Relaxed structures: Pnma CaZrO3(010) on Fm-3m BaTe(100)

4 cells of CaZrO3(010) on 5 of BaTe(100), with [100] along [01-3]; the film is strained by −0.4% and −3.7% in the plane and +1.5% along its normal. The learned potential PET-MAD placed the film on the substrate, for up to three pairs of terminations. DFT then relaxed up to 6 Å on each side of the interface, with the rest of the substrate held and the rest of the film rigid, and the same atoms of each slab alone.

The interface (30 Ba, 40 Ca, 120 O, 30 Te and 40 Zr atoms), relaxed in r2SCAN+rVV10:
260
Lattice="4.9642 9.9285 0 -9.9285 4.9642 0 0 0 51.84" pbc="T T F"
Te -9.924 4.969 6.537
Te -4.959 4.969 6.537
Te 0.005 4.969 6.537
Te -4.959 9.933 6.537
Te 0.005 9.933 6.537
Ba -2.476 2.485 6.616
Ba -7.44 7.449 6.616
Ba -2.476 7.449 6.616
Ba 2.488 7.449 6.616
Ba -2.476 12.414 6.616
Te -2.478 2.489 10.038
Ba -9.922 4.97 10.018
Ba -4.958 4.97 10.018
Ba 0.006 4.97 10.018
Te -7.443 7.453 10.038
Te -2.478 7.453 10.038
Te 2.486 7.453 10.038
Ba -4.958 9.934 10.018
Ba 0.007 9.934 10.018
Te -2.478 12.417 10.038
Te 0 0 13.54
Ba -2.482 2.482 13.54
Te -4.964 4.964 13.54
Te 0 4.964 13.54
Ba -7.446 7.446 13.54
Ba -2.482 7.446 13.54
Ba 2.482 7.446 13.54
Te -4.964 9.928 13.54
Te 0 9.928 13.54
Ba -2.482 12.411 13.54
Ba 0 0 17.05
Te -2.482 2.482 17.05
Ba -4.964 4.964 17.05
Ba 0 4.964 17.05
Te -7.446 7.446 17.05
Te -2.482 7.446 17.05
Te 2.482 7.446 17.05
Ba -4.964 9.928 17.05
Ba 0 9.928 17.05
Te -2.482 12.411 17.05
Te -0.011 0.028 20.464
Te -4.966 4.931 20.544
Ba -2.465 7.413 20.549
Ba 2.414 7.457 20.482
Te -0.052 9.991 20.516
Ba -2.468 2.496 20.58
Ba -7.414 7.465 20.578
Te -4.972 9.951 20.57
Ba -2.536 12.434 20.57
Te 0.027 4.918 20.661
Ba -0.08 0.126 23.876
Te 2.264 7.722 23.855
Ba -4.752 4.851 24.018
Te -2.342 7.3 23.951
Ba -0.295 9.938 23.98
Ba -5.236 10.201 24.081
Te -7.203 7.375 24.157
Te -2.491 2.376 24.303
Te -2.777 12.511 24.269
Ba 0.293 4.961 24.506
O -3.797 5.394 26.417
O -0.232 0.476 26.46
O 2.022 5.445 26.504
O -1.036 10.199 26.512
O -5.014 9.767 26.742
O -5.375 3.115 26.809
Zr 1.977 7.5 26.934
Zr -2.074 6.356 26.982
O -5.974 12.588 26.957
Zr -0.648 2.383 27.119
Zr -6.799 8.755 27.075
Zr -2.958 10.085 27.127
O 1.27 2.913 27.216
O -1.112 4.416 27.2
O -2.953 8.076 27.24
Zr 0.57 11.375 27.207
Zr -4.278 13.697 27.234
O -0.122 7.032 27.251
Zr -5.524 5.081 27.394
O 1.463 9.419 27.412
O -2.578 2.075 27.813
O -7.512 4.714 27.763
O -5.902 7.048 27.808
O -3.43 11.917 27.843
Ca 0.636 5.149 28.642
Ca -0.446 8.775 28.811
O 2.131 7.122 29.026
Ca 3.064 10.092 29.019
Ca -5.542 11.402 29.022
O -0.313 1.989 29.128
Ca -2.761 3.942 29.125
O -2.387 6.241 29.064
Ca -7.925 6.558 29.148
O -7.13 9.181 29.054
O -2.606 9.721 29.132
O -0.021 11.226 29.118
O -4.929 13.847 29.142
O -4.976 4.579 29.205
Ca -4.143 7.774 29.222
Ca -1.785 12.743 29.216
O -0.729 4.556 30.563
O -7.539 4.854 30.681
O -5.756 7.068 30.717
O -0.188 7.474 30.722
O 1.763 9.545 30.747
O -5.037 9.859 30.687
O -2.64 2.438 30.809
O -3.203 12.057 30.823
Zr -0.619 2.534 31.147
Zr -1.788 6.256 31.126
Zr 1.83 7.498 31.114
Zr -6.761 8.819 31.136
Zr -5.556 5.059 31.199
Zr -3.041 10.039 31.158
Zr 0.643 11.209 31.172
Zr -4.317 13.726 31.167
O -8.496 7.747 31.465
O -2.897 7.995 31.503
O -6.057 12.696 31.532
O -5.351 3.053 31.586
O -3.538 5.298 31.647
O -0.315 0.593 31.703
O 2.141 5.562 31.69
O -1.077 10.274 31.729
O -1.004 3.019 33.167
Ca -3.244 3.596 33.165
Ca 0.591 4.781 33.165
O -5.968 5.501 33.167
Ca -8.208 6.078 33.165
O -1.219 6.223 33.167
Ca -4.373 7.263 33.165
O 1.478 7.983 33.167
Ca -0.762 8.56 33.165
O -6.183 8.705 33.167
Ca 3.073 9.745 33.165
O -3.486 10.465 33.167
Ca -5.726 11.043 33.165
O 1.263 11.187 33.167
Ca -1.891 12.227 33.165
O -3.701 13.669 33.167
O -0.393 0.568 34.737
O -5.357 3.05 34.737
O -3.551 5.249 34.739
O 2.089 5.532 34.737
O -8.515 7.731 34.739
O -2.875 8.014 34.737
O -1.069 10.213 34.739
O -6.033 12.695 34.739
Zr -0.591 2.567 35.196
Zr -5.555 5.049 35.196
Zr -1.831 6.292 35.196
Zr 1.891 7.531 35.196
Zr -6.795 8.774 35.196
Zr -3.073 10.014 35.196
Zr 0.651 11.256 35.196
Zr -4.313 13.738 35.196
O -2.595 2.366 35.656
O -0.796 4.565 35.66
O -7.559 4.848 35.656
O -5.76 7.047 35.66
O -0.113 7.331 35.656
O 1.686 9.529 35.66
O -5.077 9.813 35.656
O -3.278 12.011 35.66
O -0.176 2.117 37.226
Ca -2.899 4.024 37.224
O -5.14 4.599 37.226
Ca 0.711 5.316 37.224
O -2.442 6.362 37.227
Ca -7.863 6.506 37.224
O 2.307 7.081 37.226
Ca -4.254 7.798 37.224
O -7.406 8.844 37.227
Ca -0.417 8.988 37.224
O -2.658 9.563 37.226
Ca 3.193 10.28 37.224
O 0.04 11.326 37.227
Ca -5.381 11.47 37.224
Ca -1.772 12.762 37.224
O -4.924 13.808 37.227
O -2.594 2.37 38.797
O -0.789 4.568 38.797
O -7.559 4.853 38.797
O -5.754 7.05 38.797
O -0.112 7.335 38.797
O 1.693 9.532 38.797
O -5.076 9.817 38.797
O -3.272 12.014 38.797
Zr -0.59 2.568 39.254
Zr -5.554 5.051 39.254
Zr -1.831 6.293 39.255
Zr 1.892 7.533 39.254
Zr -6.795 8.775 39.255
Zr -3.072 10.015 39.254
Zr 0.651 11.257 39.255
Zr -4.313 13.739 39.255
O -0.387 0.571 39.72
O -5.351 3.054 39.72
O -3.55 5.255 39.717
O 2.096 5.536 39.72
O -8.514 7.737 39.717
O -2.869 8.018 39.72
O -1.068 10.219 39.717
O -6.032 12.701 39.717
O -0.995 3.015 41.266
Ca -3.221 3.597 41.277
Ca 0.57 4.801 41.276
O -5.959 5.497 41.266
Ca -8.185 6.079 41.277
O -1.23 6.234 41.267
Ca -4.395 7.283 41.276
O 1.487 7.98 41.266
Ca -0.739 8.561 41.277
O -6.194 8.716 41.267
Ca 3.052 9.765 41.276
O -3.477 10.462 41.266
Ca -5.703 11.043 41.277
O 1.253 11.198 41.267
Ca -1.912 12.247 41.276
O -3.712 13.681 41.267
O -0.478 0.526 42.944
O -5.442 3.008 42.944
O -3.533 5.159 42.945
O 2.004 5.49 42.944
O -8.497 7.641 42.945
O -2.96 7.972 42.944
O -1.051 10.123 42.945
O -6.015 12.605 42.945
Zr -0.617 2.579 43.326
Zr -5.581 5.061 43.326
Zr -1.804 6.278 43.326
Zr 1.866 7.543 43.326
Zr -6.769 8.76 43.326
Zr -3.099 10.025 43.326
Zr 0.678 11.242 43.326
Zr -4.287 13.724 43.326
O -2.642 2.473 43.696
O -0.679 4.592 43.701
O -7.606 4.956 43.696
O -5.643 7.075 43.701
O -0.16 7.438 43.696
O 1.804 9.557 43.701
O -5.124 9.92 43.696
O -3.161 12.039 43.701
Ca -3.103 4.124 45.168
Ca 0.924 5.208 45.171
Ca -8.067 6.606 45.168
Ca -4.04 7.69 45.171
Ca -0.621 9.088 45.168
Ca 3.406 10.172 45.171
Ca -5.585 11.57 45.168
Ca -1.558 12.654 45.171
O -0.297 2.131 45.32
O -5.262 4.613 45.32
O -2.354 6.264 45.321
O 2.185 7.095 45.32
O -7.318 8.747 45.321
O -2.779 9.577 45.32
O 0.128 11.229 45.321
O -4.836 13.711 45.321

The strained slab of Pnma CaZrO3(010) alone (40 Ca, 120 O and 40 Zr atoms), relaxed in r2SCAN+rVV10:
200
Lattice="4.9642 9.9285 0 -9.9285 4.9642 0 0 0 32" pbc="T T F"
O -0.481 0.547 6.689
O -5.444 3.029 6.687
O -3.512 5.165 6.695
O 2.001 5.512 6.688
O -8.477 7.649 6.689
O -2.962 7.993 6.687
O -1.031 10.13 6.69
O -5.995 12.613 6.69
Zr -0.463 2.529 7.163
Zr -5.428 5.01 7.163
Zr -1.938 6.369 7.164
Zr 2.019 7.493 7.164
Zr -6.904 8.851 7.162
Zr -2.945 9.974 7.162
Zr 0.544 11.333 7.162
Zr -4.421 13.815 7.163
O -2.56 2.185 7.534
O -0.953 4.485 7.534
O -7.525 4.666 7.535
O -5.919 6.967 7.533
O -0.078 7.149 7.537
O 1.528 9.449 7.534
O -5.043 9.63 7.534
O -3.437 11.931 7.533
Ca -2.829 3.965 8.977
Ca 0.629 5.339 8.98
Ca -7.792 6.446 8.978
Ca -4.336 7.82 8.977
Ca -0.346 8.929 8.98
Ca 3.111 10.303 8.978
Ca -5.31 11.41 8.977
Ca -1.854 12.784 8.978
O -0.121 2.113 9.095
O -5.087 4.595 9.095
O -2.476 6.394 9.095
O 2.361 7.077 9.095
O -7.441 8.875 9.094
O -2.604 9.559 9.094
O 0.006 11.358 9.094
O -4.959 13.839 9.095
O -2.582 2.351 10.63
O -0.81 4.567 10.629
O -7.547 4.834 10.632
O -5.774 7.05 10.628
O -0.1 7.315 10.631
O 1.671 9.532 10.628
O -5.064 9.798 10.631
O -3.292 12.014 10.628
Zr -0.589 2.568 11.13
Zr -5.553 5.051 11.13
Zr -1.832 6.292 11.13
Zr 1.894 7.533 11.13
Zr -6.796 8.774 11.13
Zr -3.071 10.014 11.13
Zr 0.65 11.257 11.13
Zr -4.314 13.739 11.13
O -0.343 0.593 11.621
O 1.404 2.822 11.621
O -5.306 3.075 11.621
O -3.561 5.305 11.621
O 2.14 5.557 11.621
O 3.886 7.787 11.622
O -2.824 8.04 11.622
O -1.078 10.268 11.62
O -1.003 3.03 13.14
Ca -3.243 3.607 13.138
Ca 0.592 4.792 13.138
O -5.967 5.512 13.14
Ca -8.207 6.09 13.138
O -1.217 6.234 13.14
Ca -4.372 7.274 13.138
O 1.479 7.994 13.14
Ca -0.76 8.572 13.138
O -6.182 8.716 13.14
Ca 3.074 9.756 13.138
O -3.485 10.476 13.14
Ca -5.725 11.054 13.138
O 1.265 11.198 13.14
Ca -1.89 12.238 13.138
O -3.7 13.68 13.14
O -0.392 0.579 14.71
O -5.356 3.061 14.71
O -3.549 5.26 14.712
O 2.09 5.543 14.71
O -8.514 7.742 14.712
O -2.874 8.025 14.71
O -1.067 10.224 14.712
O -6.032 12.706 14.712
Zr -0.589 2.578 15.169
Zr -5.554 5.061 15.169
Zr -1.83 6.303 15.168
Zr 1.893 7.543 15.169
Zr -6.794 8.785 15.168
Zr -3.072 10.025 15.169
Zr 0.652 11.267 15.168
Zr -4.312 13.749 15.168
O -2.594 2.377 15.629
O -0.795 4.576 15.633
O -7.558 4.86 15.629
O -5.759 7.058 15.633
O -0.111 7.342 15.629
O 1.688 9.54 15.633
O -5.076 9.824 15.629
O -3.277 12.023 15.633
O -0.174 2.128 17.199
Ca -2.897 4.035 17.196
O -5.138 4.61 17.199
Ca 0.712 5.327 17.197
O -2.44 6.373 17.199
Ca -7.862 6.517 17.196
O 2.308 7.092 17.199
Ca -4.252 7.809 17.197
O -7.405 8.855 17.199
Ca -0.415 8.999 17.196
O -2.656 9.574 17.199
Ca 3.194 10.291 17.197
O 0.042 11.337 17.199
Ca -5.38 11.481 17.196
Ca -1.77 12.773 17.197
O -4.923 13.819 17.199
O -2.593 2.382 18.77
O -0.788 4.579 18.77
O -7.557 4.864 18.77
O -5.752 7.061 18.77
O -0.111 7.346 18.77
O 1.694 9.543 18.77
O -5.075 9.828 18.77
O -3.27 12.025 18.77
Zr -0.589 2.579 19.227
Zr -5.553 5.062 19.227
Zr -1.83 6.304 19.228
Zr 1.893 7.544 19.227
Zr -6.794 8.786 19.228
Zr -3.071 10.026 19.227
Zr 0.653 11.268 19.228
Zr -4.312 13.75 19.228
O -0.385 0.582 19.693
O -5.349 3.065 19.693
O -3.549 5.266 19.69
O 2.097 5.547 19.693
O -8.513 7.748 19.69
O -2.867 8.029 19.693
O -1.067 10.23 19.69
O -6.031 12.712 19.69
O -0.994 3.026 21.239
Ca -3.219 3.608 21.25
Ca 0.571 4.812 21.249
O -5.958 5.509 21.239
Ca -8.184 6.09 21.25
O -1.228 6.245 21.239
Ca -4.393 7.294 21.249
O 1.488 7.991 21.239
Ca -0.737 8.572 21.25
O -6.192 8.727 21.239
Ca 3.053 9.776 21.249
O -3.476 10.473 21.239
Ca -5.702 11.054 21.25
O 1.254 11.21 21.239
Ca -1.911 12.258 21.249
O -3.71 13.692 21.239
O -0.477 0.537 22.917
O -5.441 3.019 22.917
O -3.531 5.17 22.918
O 2.005 5.501 22.917
O -8.496 7.652 22.918
O -2.959 7.984 22.917
O -1.049 10.134 22.918
O -6.013 12.616 22.918
Zr -0.615 2.59 23.299
Zr -5.579 5.072 23.299
Zr -1.803 6.289 23.299
Zr 1.867 7.554 23.299
Zr -6.767 8.771 23.299
Zr -3.097 10.036 23.299
Zr 0.679 11.253 23.299
Zr -4.285 13.735 23.299
O -2.64 2.485 23.669
O -0.677 4.604 23.674
O -7.604 4.967 23.669
O -5.641 7.086 23.674
O -0.158 7.449 23.669
O 1.805 9.568 23.674
O -5.122 9.931 23.669
O -3.159 12.05 23.674
Ca -3.101 4.135 25.14
Ca 0.925 5.219 25.144
Ca -8.066 6.617 25.14
Ca -4.039 7.701 25.144
Ca -0.619 9.099 25.14
Ca 3.407 10.183 25.144
Ca -5.583 11.581 25.14
Ca -1.557 12.665 25.144
O -0.296 2.142 25.293
O -5.26 4.624 25.293
O -2.353 6.276 25.293
O 2.186 7.106 25.293
O -7.317 8.758 25.293
O -2.778 9.588 25.293
O 0.129 11.24 25.293
O -4.835 13.722 25.293

The interface (30 Ba, 40 Ca, 120 O, 30 Te and 40 Zr atoms), relaxed in r2SCAN+rVV10:
260
Lattice="4.9642 9.9285 0 -9.9285 4.9642 0 0 0 53.76" pbc="T T F"
Te -9.924 4.969 7.38
Te -4.959 4.969 7.38
Te 0.005 4.969 7.38
Te -4.959 9.933 7.38
Te 0.005 9.933 7.38
Ba -2.476 2.485 7.46
Ba -7.44 7.449 7.46
Ba -2.476 7.449 7.46
Ba 2.488 7.449 7.46
Ba -2.476 12.414 7.46
Te -2.478 2.489 10.882
Ba -9.922 4.97 10.861
Ba -4.958 4.97 10.861
Ba 0.006 4.97 10.861
Te -7.443 7.453 10.882
Te -2.478 7.453 10.882
Te 2.486 7.453 10.882
Ba -4.958 9.934 10.861
Ba 0.007 9.934 10.861
Te -2.478 12.417 10.882
Te 0 0 14.383
Ba -2.482 2.482 14.383
Te -4.964 4.964 14.383
Te 0 4.964 14.383
Ba -7.446 7.446 14.383
Ba -2.482 7.446 14.383
Ba 2.482 7.446 14.383
Te -4.964 9.928 14.383
Te 0 9.928 14.383
Ba -2.482 12.411 14.383
Ba 0 0 17.893
Te -2.482 2.482 17.893
Ba -4.964 4.964 17.893
Ba 0 4.964 17.893
Te -7.446 7.446 17.893
Te -2.482 7.446 17.893
Te 2.482 7.446 17.893
Ba -4.964 9.928 17.893
Ba 0 9.928 17.893
Te -2.482 12.411 17.893
Ba -7.421 7.455 21.348
Ba -2.527 7.475 21.34
Ba -2.463 2.488 21.4
Te -4.949 4.936 21.413
Te -0.013 4.992 21.42
Ba 2.455 7.446 21.425
Te -0.007 9.941 21.405
Ba -2.475 12.39 21.421
Te -4.952 14.862 21.39
Te -4.997 9.967 21.471
Te -7.414 7.307 24.708
Te -2.607 7.574 24.741
Ba -4.819 14.785 24.794
Te -2.301 2.473 24.875
Ba -0.077 5.111 24.93
Ba -0.158 9.97 24.909
Ba -4.76 4.974 24.995
Te 2.309 7.542 24.996
Te -2.431 12.389 25.023
Ba -5.221 9.809 25.202
O -4.019 4.73 27.637
O -0.726 6.124 27.699
O -5.986 9.115 27.68
O -0.912 9.879 27.699
O -8.58 4.417 27.85
Ca -6.902 6.959 27.817
Ca -2.392 7.917 27.83
O -3.114 1.587 27.922
Ca -5.058 2.685 27.863
O 0.894 2.695 27.88
Ca -1.841 4.051 27.89
Ca 2.244 5.653 27.938
Ca -3.929 12.039 27.9
O -6.117 12.294 27.917
Ca 1.236 9.311 28.032
Ca -0.367 0.83 28.128
O -3.555 10.062 29.047
O -4.128 7.34 29.236
O -1.868 12.326 29.219
O -6.226 5.377 29.413
O 1.375 7.578 29.372
O -1.198 2.789 29.629
O 3.185 9.797 29.559
O 1.004 4.951 29.689
Zr -4.216 5.343 29.673
Zr -0.348 6.443 29.733
Zr -5.267 9.023 29.666
Zr -1.618 10.291 29.694
Zr -7.831 4.194 29.764
Zr 3.423 7.759 29.843
Zr 0.858 2.951 29.908
Zr -2.853 1.61 29.959
O -1.423 8.236 30.029
O -4.049 3.295 30.137
O -2.138 5.447 30.083
O -6.991 7.941 30.109
O 0.381 10.463 30.241
O -8.944 5.868 30.277
O -6.252 10.73 30.311
O -4.511 12.961 30.299
Ca -1.786 3.924 31.832
O -7.206 4.056 31.824
Ca 2.034 5.156 31.841
O -4.478 5.746 31.779
Ca -6.695 6.386 31.81
O 0.128 6.516 31.823
Ca -2.885 7.518 31.752
Ca 0.673 8.806 31.821
O -4.69 8.944 31.778
O -2.023 10.701 31.756
O -2.2 1.55 31.909
O 0.441 3.378 31.906
O 2.895 8.206 31.874
Ca 4.526 9.99 31.863
Ca -4.274 11.29 31.859
Ca -0.485 12.534 31.851
O -3.901 3.329 33.399
O -2.095 5.528 33.401
O -8.866 5.811 33.399
O -7.059 8.01 33.401
O -1.419 8.293 33.399
O 0.387 10.492 33.401
O -6.383 10.776 33.399
O -4.577 12.974 33.401
Zr -2.857 1.607 33.858
Zr 0.865 2.846 33.858
Zr -7.822 4.089 33.858
Zr -4.099 5.329 33.858
Zr -0.375 6.571 33.858
Zr 3.348 7.811 33.858
Zr -5.339 9.053 33.858
Zr -1.617 10.293 33.858
O -1.139 2.646 34.318
O 0.66 4.844 34.322
O -6.103 5.128 34.318
O -4.304 7.327 34.322
O 1.343 7.61 34.318
O 3.142 9.809 34.322
O -3.621 10.092 34.318
O -1.822 12.291 34.322
Ca -0.316 0.631 35.886
Ca -5.28 3.113 35.886
Ca -1.443 4.303 35.886
O -3.684 4.878 35.889
Ca 2.167 5.595 35.886
O -0.986 6.641 35.889
Ca -6.407 6.785 35.886
O -8.648 7.36 35.889
Ca -2.798 8.077 35.886
O -5.95 9.123 35.889
Ca 1.039 9.267 35.886
O -1.202 9.842 35.889
O 1.497 11.605 35.889
Ca -3.925 11.75 35.886
O -6.166 12.325 35.889
O -3.468 14.087 35.889
O -1.138 2.65 37.459
O 0.667 4.847 37.459
O -6.102 5.132 37.459
O -4.298 7.329 37.459
O 1.344 7.614 37.459
O 3.149 9.812 37.459
O -3.62 10.096 37.459
O -1.815 12.294 37.459
Zr -2.857 1.608 37.917
Zr 0.866 2.848 37.916
Zr -7.821 4.09 37.917
Zr -4.098 5.33 37.916
Zr -0.375 6.572 37.917
Zr 3.348 7.812 37.916
Zr -5.339 9.054 37.917
Zr -1.616 10.294 37.916
O -3.895 3.333 38.382
O -2.094 5.534 38.379
O -8.859 5.815 38.382
O -7.058 8.016 38.379
O -1.413 8.297 38.382
O 0.388 10.498 38.379
O -6.377 10.779 38.382
O -4.576 12.98 38.379
O -2.245 1.538 39.948
O 0.452 3.298 39.947
Ca -1.788 3.876 39.945
O -7.209 4.02 39.948
Ca 2.047 5.06 39.945
O -4.512 5.78 39.947
Ca -6.752 6.358 39.945
O 0.237 6.502 39.948
Ca -2.917 7.542 39.945
O 2.934 8.262 39.947
Ca 0.694 8.84 39.945
O -4.727 8.984 39.948
Ca 4.529 10.024 39.945
O -2.03 10.744 39.947
Ca -4.27 11.322 39.945
Ca -0.435 12.507 39.945
O -3.901 3.329 41.517
O -2.095 5.528 41.519
O -8.866 5.811 41.517
O -7.059 8.01 41.519
O -1.419 8.293 41.517
O 0.387 10.492 41.519
O -6.383 10.776 41.517
O -4.577 12.974 41.519
Zr -2.86 1.596 41.965
Zr 0.861 2.838 41.967
Zr -7.824 4.078 41.965
Zr -4.103 5.32 41.967
Zr -0.378 6.56 41.965
Zr 3.343 7.802 41.967
Zr -5.342 9.042 41.965
Zr -1.621 10.284 41.967
O -1.138 2.63 42.455
O 0.65 4.836 42.461
O -6.102 5.112 42.455
O -4.314 7.318 42.461
O 1.344 7.594 42.455
O 3.132 9.8 42.461
O -3.62 10.076 42.455
O -1.832 12.282 42.461
O -3.646 4.863 43.998
O -1.019 6.653 43.997
O -8.61 7.345 43.998
O -5.983 9.135 43.997
O -1.164 9.827 43.998
O 1.463 11.617 43.997
O -6.128 12.309 43.998
O -3.501 14.099 43.997
Ca -0.387 0.638 44.103
Ca -5.351 3.121 44.103
Ca -1.39 4.244 44.1
Ca 2.095 5.603 44.103
Ca -6.354 6.726 44.1
Ca -2.869 8.085 44.103
Ca 1.092 9.208 44.1
Ca -3.872 11.691 44.1
O -1.113 2.468 45.56
O 0.512 4.76 45.565
O -6.078 4.95 45.56
O -4.453 7.242 45.565
O 1.369 7.432 45.56
O 2.994 9.724 45.565
O -3.596 9.915 45.56
O -1.97 12.206 45.565
Zr -2.964 1.674 45.931
Zr 0.984 2.802 45.931
Zr -7.928 4.156 45.931
Zr -3.98 5.284 45.931
Zr -0.482 6.638 45.931
Zr 3.466 7.766 45.931
Zr -5.446 9.12 45.931
Zr -1.498 10.248 45.931
O -4.001 3.296 46.385
O -2.059 5.427 46.381
O -8.966 5.779 46.385
O -7.023 7.909 46.381
O -1.519 8.261 46.385
O 0.423 10.391 46.381
O -6.484 10.743 46.385
O -4.541 12.873 46.381

The strained slab of Pnma CaZrO3(010) alone (40 Ca, 120 O and 40 Zr atoms), relaxed in r2SCAN+rVV10:
200
Lattice="4.9642 9.9285 0 -9.9285 4.9642 0 0 0 32" pbc="T T F"
O 1.162 2.423 6.705
O -3.802 4.905 6.705
O -0.903 6.559 6.705
O 3.644 7.388 6.705
O -5.867 9.041 6.705
O -1.32 9.87 6.705
O 1.579 11.523 6.705
O -3.385 14.005 6.705
Ca -0.106 0.544 6.852
Ca -5.07 3.026 6.852
Ca -1.645 4.417 6.853
Ca 2.377 5.508 6.852
Ca -6.609 6.899 6.853
Ca -2.588 7.99 6.852
Ca 0.837 9.381 6.853
Ca -4.127 11.864 6.853
O -1.187 2.767 8.32
O 0.779 4.885 8.318
O -6.151 5.249 8.32
O -4.185 7.367 8.318
O 1.295 7.731 8.32
O 3.261 9.849 8.318
O -3.669 10.213 8.32
O -1.703 12.332 8.318
Zr -2.831 1.603 8.695
Zr 0.836 2.872 8.695
Zr -7.795 4.085 8.695
Zr -4.128 5.354 8.695
Zr -0.349 6.567 8.695
Zr 3.318 7.836 8.695
Zr -5.313 9.049 8.695
Zr -1.646 10.318 8.695
O -3.977 3.304 9.084
O -2.08 5.46 9.085
O -8.941 5.786 9.084
O -7.045 7.942 9.085
O -1.495 8.268 9.084
O 0.402 10.424 9.085
O -6.459 10.751 9.084
O -4.562 12.906 9.085
O -2.261 1.55 10.748
O 0.452 3.297 10.748
Ca -1.78 3.882 10.741
O -7.226 4.032 10.748
Ca 2.03 5.079 10.74
O -4.512 5.779 10.748
Ca -6.744 6.364 10.741
O 0.221 6.514 10.748
Ca -2.935 7.561 10.74
O 2.935 8.261 10.748
Ca 0.702 8.847 10.741
O -4.743 8.996 10.748
Ca 4.512 10.043 10.74
O -2.03 10.743 10.748
Ca -4.262 11.329 10.741
Ca -0.453 12.525 10.74
O -3.906 3.335 12.309
O -2.099 5.533 12.312
O -8.87 5.817 12.309
O -7.064 8.015 12.312
O -1.424 8.299 12.309
O 0.383 10.498 12.312
O -6.388 10.781 12.309
O -4.581 12.98 12.312
Zr -2.862 1.612 12.768
Zr 0.861 2.852 12.768
Zr -7.826 4.094 12.768
Zr -4.103 5.334 12.768
Zr -0.38 6.576 12.768
Zr 3.343 7.816 12.768
Zr -5.344 9.059 12.768
Zr -1.621 10.298 12.768
O -1.143 2.651 13.229
O 0.656 4.85 13.233
O -6.108 5.133 13.229
O -4.309 7.332 13.233
O 1.339 7.615 13.229
O 3.138 9.814 13.233
O -3.626 10.097 13.229
O -1.826 12.296 13.233
Ca -0.32 0.636 14.796
Ca -5.284 3.119 14.796
Ca -1.447 4.309 14.796
O -3.688 4.884 14.799
Ca 2.162 5.601 14.796
O -0.99 6.646 14.799
Ca -6.412 6.791 14.796
O -8.652 7.366 14.799
Ca -2.802 8.083 14.796
O -5.954 9.129 14.799
Ca 1.035 9.273 14.796
O -1.206 9.848 14.799
O 1.492 11.611 14.799
Ca -3.929 11.755 14.796
O -6.17 12.33 14.799
O -3.472 14.093 14.799
O -1.143 2.655 16.369
O 0.662 4.853 16.369
O -6.107 5.137 16.369
O -4.302 7.335 16.369
O 1.339 7.619 16.369
O 3.144 9.817 16.369
O -3.625 10.102 16.369
O -1.82 12.299 16.369
Zr -2.861 1.613 16.827
Zr 0.862 2.853 16.827
Zr -7.826 4.095 16.827
Zr -4.103 5.335 16.827
Zr -0.379 6.577 16.827
Zr 3.344 7.817 16.827
Zr -5.343 9.06 16.827
Zr -1.62 10.299 16.827
O -3.899 3.338 17.292
O -2.099 5.539 17.289
O -8.864 5.82 17.292
O -7.063 8.021 17.289
O -1.417 8.302 17.292
O 0.383 10.504 17.289
O -6.381 10.785 17.292
O -4.581 12.986 17.289
O -2.249 1.543 18.858
O 0.448 3.303 18.858
Ca -1.792 3.881 18.856
O -7.214 4.025 18.858
Ca 2.042 5.066 18.855
O -4.517 5.785 18.858
Ca -6.757 6.363 18.856
O 0.233 6.507 18.858
Ca -2.922 7.548 18.855
O 2.93 8.267 18.858
Ca 0.69 8.845 18.856
O -4.732 8.989 18.858
Ca 4.524 10.03 18.855
O -2.035 10.75 18.858
Ca -4.274 11.327 18.856
Ca -0.44 12.512 18.855
O -3.906 3.335 20.427
O -2.099 5.533 20.43
O -8.87 5.817 20.427
O -7.064 8.015 20.43
O -1.424 8.299 20.427
O 0.383 10.498 20.43
O -6.388 10.781 20.427
O -4.581 12.98 20.43
Zr -2.864 1.601 20.876
Zr 0.856 2.844 20.878
Zr -7.829 4.083 20.876
Zr -4.108 5.326 20.878
Zr -0.382 6.566 20.876
Zr 3.338 7.808 20.878
Zr -5.346 9.048 20.876
Zr -1.626 10.29 20.878
O -1.143 2.635 21.366
O 0.646 4.841 21.371
O -6.107 5.117 21.366
O -4.318 7.323 21.371
O 1.339 7.599 21.366
O 3.128 9.805 21.371
O -3.625 10.081 21.366
O -1.836 12.288 21.371
O -3.651 4.868 22.908
O -1.023 6.658 22.908
O -8.615 7.35 22.908
O -5.987 9.14 22.908
O -1.169 9.832 22.908
O 1.459 11.623 22.908
O -6.133 12.314 22.908
O -3.505 14.105 22.908
Ca -0.392 0.644 23.013
Ca -5.356 3.126 23.013
Ca -1.394 4.25 23.011
Ca 2.091 5.608 23.013
Ca -6.358 6.732 23.011
Ca -2.874 8.09 23.013
Ca 1.088 9.214 23.011
Ca -3.876 11.696 23.011
O -1.118 2.474 24.47
O 0.507 4.765 24.476
O -6.082 4.956 24.47
O -4.457 7.247 24.476
O 1.364 7.438 24.47
O 2.989 9.729 24.476
O -3.6 9.92 24.47
O -1.975 12.211 24.476
Zr -2.969 1.68 24.841
Zr 0.98 2.807 24.842
Zr -7.933 4.162 24.841
Zr -3.984 5.289 24.842
Zr -0.486 6.644 24.841
Zr 3.462 7.772 24.842
Zr -5.451 9.126 24.841
Zr -1.502 10.254 24.842
O -4.006 3.302 25.295
O -2.063 5.433 25.291
O -8.97 5.784 25.295
O -7.027 7.915 25.291
O -1.524 8.266 25.295
O 0.419 10.397 25.291
O -6.488 10.748 25.295
O -4.545 12.879 25.291
